Relaxed surfaces of Na2N18Ti15 (P-31m)

Miller indices refer to the conventional cell with roughly a = 5.2 Å, c = 15.5 Å. A slab's termination, or an adsorbate's site, needn't be the most stable one. Unless it was free, the lattice is the bulk crystal's, which may come from another functional.

A (0001) slab with Na2 beyond the crystal's formula (18 N, 4 Na and 15 Ti atoms), relaxed in r2SCAN:
37
Lattice="5.2018 0 0 -2.6009 4.5049 0 0 0 30.3129" pbc="T T F"
Na 2.601 1.502 7.566
Na 0 3.003 7.566
N 1.753 0 9.224
N -0.877 1.518 9.224
N 1.724 2.986 9.224
Ti 3.483 0 10.157
Ti 0.859 1.488 10.157
Ti -1.742 3.017 10.157
N 0 0 11.508
N 2.601 1.502 11.519
N 0 3.003 11.519
Ti 1.736 0 12.733
Ti -0.868 1.503 12.733
Ti 1.733 3.001 12.733
N 3.468 0 13.934
N 0.867 1.501 13.934
N -1.734 3.004 13.934
Ti 0 0 15.156
Ti 2.601 1.502 15.156
Ti 0 3.003 15.156
N 1.733 0 16.379
N -0.867 1.501 16.379
N 1.734 3.004 16.379
Ti 3.466 0 17.58
Ti 0.868 1.503 17.58
Ti -1.733 3.001 17.58
N 0 0 18.805
N 2.601 1.502 18.794
N 0 3.003 18.794
Ti 1.719 0 20.156
Ti -0.859 1.488 20.156
Ti 1.742 3.017 20.156
N 3.448 0 21.089
N 0.877 1.518 21.089
N -1.724 2.986 21.089
Na 2.601 1.502 22.747
Na 0 3.003 22.747

A (0001) slab with Na2 beyond the crystal's formula (36 N, 6 Na and 30 Ti atoms), relaxed in r2SCAN:
72
Lattice="5.2018 0 0 0 9.0098 0 0 0 30.3129" pbc="T T F"
Na 2.634 7.803 7.537
Na 0.047 2.774 7.566
Na 0.009 5.989 7.565
N 1.715 2.999 9.248
N 4.356 4.495 9.204
N 1.728 6.034 9.215
N 4.323 7.497 9.22
N 4.341 1.504 9.259
N 1.741 9.006 9.272
Ti 3.481 0.018 10.144
Ti 0.881 1.486 10.148
Ti 3.454 3.005 10.1
Ti 0.878 4.501 10.141
Ti 3.45 5.998 10.127
Ti 0.856 7.521 10.155
N 2.603 1.504 11.523
N 5.2 3.01 11.53
N 2.604 4.507 11.506
N 5.2 6.006 11.52
N 2.602 7.5 11.526
N 5.199 9.007 11.524
Ti 4.342 1.506 12.73
Ti 1.742 3.007 12.729
Ti 4.336 4.509 12.725
Ti 1.728 6.01 12.731
Ti 4.327 7.502 12.733
Ti 1.736 9.001 12.738
N 3.469 0.002 13.933
N 0.867 1.503 13.931
N 3.468 3.004 13.93
N 0.866 4.503 13.931
N 3.466 6.004 13.933
N 0.866 7.508 13.935
Ti 0 0 15.156
Ti 2.596 1.503 15.155
Ti 5.196 3.003 15.154
Ti 2.601 4.505 15.156
Ti 0.006 6.007 15.159
Ti 2.605 7.507 15.158
N 4.336 1.502 16.378
N 1.735 3.006 16.38
N 4.336 4.507 16.382
N 1.734 6.006 16.383
N 4.334 7.507 16.382
N 1.733 9.008 16.38
Ti 3.465 0.009 17.575
Ti 0.875 1.508 17.58
Ti 3.474 3 17.581
Ti 0.866 4.501 17.588
Ti 3.459 6.003 17.584
Ti 0.86 7.504 17.583
N 0.003 0.003 18.789
N 2.599 1.509 18.787
N 0.001 3.004 18.793
N 2.598 4.503 18.807
N 0.001 5.999 18.783
N 2.599 7.506 18.79
Ti 4.346 1.489 20.158
Ti 1.751 3.012 20.186
Ti 4.324 4.509 20.172
Ti 1.748 6.005 20.213
Ti 4.321 7.524 20.165
Ti 1.721 8.992 20.168
N 3.46 0.004 21.041
N 0.878 1.513 21.093
N 3.474 2.976 21.098
N 0.846 4.514 21.108
N 3.487 6.011 21.065
N 0.861 7.505 21.053
Na 5.193 3.02 22.748
Na 5.154 6.235 22.747
Na 2.568 1.207 22.776

A (0001) slab (18 N, 2 Na and 15 Ti atoms), relaxed in r2SCAN:
35
Lattice="5.2018 0 0 -2.6009 4.5049 0 0 0 30.3129" pbc="T T F"
Na 2.601 1.502 7.633
N 1.744 0.017 9.25
N 4.315 1.502 9.25
N 1.744 2.986 9.25
Ti 0.847 1.502 10.123
Ti -1.724 3.021 10.123
Ti 0.877 4.487 10.123
N 0 0 11.525
N 2.601 1.502 11.543
N 0 3.003 11.525
Ti 1.736 0.004 12.734
Ti 4.331 1.502 12.734
Ti 1.736 3 12.734
N 0.866 1.502 13.929
N -1.734 3.004 13.929
N 0.867 4.504 13.929
Ti 0 0 15.156
Ti 2.601 1.502 15.156
Ti 0 3.003 15.156
N 1.734 0 16.384
N 4.335 1.501 16.384
N 1.735 3.003 16.384
Ti 0.865 1.505 17.579
Ti -1.73 3.003 17.579
Ti 0.865 4.501 17.579
N 0 0 18.788
N 2.601 1.502 18.788
N 0 3.003 18.77
Ti 1.724 0.018 20.19
Ti 4.325 1.484 20.19
Ti 1.754 3.003 20.19
N 0.857 1.518 21.063
N -1.715 3.003 21.063
N 0.857 4.488 21.063
Na 0 3.003 22.68
